Relaxed surfaces of Zr3Sr6S2O10 (P21/c)

Miller indices refer to the conventional cell with roughly a = 20.8 Å, b = 5.8 Å, c = 5.9 Å, beta = 98.1°. A slab's termination, or an adsorbate's site, needn't be the most stable one. Unless it was free, the lattice is the bulk crystal's, which may come from another functional.

A (100) slab (20 O, 4 S, 12 Sr and 6 Zr atoms), relaxed in r2SCAN:
42
Lattice="5.8684 0 0 0 5.8768 0 0 0 33.0313" pbc="T T F"
S 2.98 2.936 7.697
S 5.823 5.875 7.697
Sr 2.893 0.002 7.89
Sr 0.041 2.94 7.89
O 0.318 2.825 10.359
O 2.616 5.763 10.359
Sr 0.103 0.147 10.598
Sr 2.831 3.085 10.598
O 4.195 1.676 12.177
O 4.607 4.614 12.177
Zr 2.956 0.007 12.399
Zr 5.847 2.946 12.399
O 1.28 1.278 12.685
O 1.654 4.217 12.685
O 3.355 0.103 14.475
Sr 2.911 2.767 14.487
O 5.448 3.041 14.475
Sr 0.023 5.706 14.487
O 1.266 1.264 16.208
O 1.669 4.202 16.208
Zr 0 2.936 16.516
Zr 2.934 5.874 16.516
O 4.2 1.67 16.823
O 4.603 4.608 16.823
Sr 5.845 0.166 18.544
Sr 2.958 3.104 18.544
O 0.421 2.831 18.556
O 2.514 5.769 18.556
O 4.214 1.655 20.346
O 4.589 4.593 20.346
Zr 0.022 2.926 20.633
Zr 2.913 5.865 20.633
O 1.261 1.258 20.854
O 1.673 4.196 20.854
Sr 3.037 2.787 22.433
Sr 5.765 5.725 22.433
O 3.253 0.109 22.673
O 5.55 3.047 22.673
Sr 5.828 2.932 25.141
Sr 2.975 5.87 25.141
S 2.889 2.935 25.335
S 0.046 5.874 25.335
